Relaxed surfaces of Ti3C2As (P63/mmc)

Miller indices refer to the conventional cell with roughly a = 3.2 Å, c = 17.1 Å. A slab's termination, or an adsorbate's site, needn't be the most stable one. Unless it was free, the lattice is the bulk crystal's, which may come from another functional.

A (0001) slab with As beyond the crystal's formula (As3C4Ti6), relaxed in r2SCAN:
13
Lattice="3.1597 0 0 -1.5799 2.7364 0 0 0 31.6148" pbc="T T F"
As 0 0 7.165
Ti 0 1.824 9.235
C 1.58 0.912 10.314
Ti 0 0 11.592
C 0 1.824 12.856
Ti 1.58 0.912 13.941
As 0 0 15.807
Ti 1.58 0.912 17.674
C 0 1.824 18.758
Ti 0 0 20.023
C 1.58 0.912 21.301
Ti 0 1.824 22.38
As 0 0 24.45

A (0001) slab with As4Ti2 beyond the crystal's formula (As8C8Ti14), relaxed in r2SCAN:
30
Lattice="3.1597 0 0 0 5.4728 0 0 0 40.0721" pbc="T T F"
As 1.58 0.743 9.629
As 0 3.445 9.632
Ti 1.58 2.555 11.676
Ti 0 5.291 11.668
C 0 1.641 12.816
C 1.58 4.379 12.814
Ti 1.58 0.729 13.973
Ti 0 3.467 13.973
As 1.58 2.556 15.81
As 0 5.291 15.808
Ti 1.58 0.73 17.696
Ti 0 3.466 17.696
C 0 1.642 18.766
C 1.58 4.379 18.766
Ti 1.58 2.554 20.036
Ti 0 5.29 20.036
C 1.58 0.73 21.306
C 0 3.466 21.306
Ti 0 1.642 22.377
Ti 1.58 4.378 22.377
As 1.58 2.553 24.264
As 0 5.288 24.262
Ti 0 1.642 26.099
Ti 1.58 4.377 26.099
C 1.58 0.73 27.256
C 0 3.465 27.258
Ti 1.58 2.553 28.404
Ti 0 5.29 28.396
As 0 1.628 30.443
As 1.58 4.399 30.441
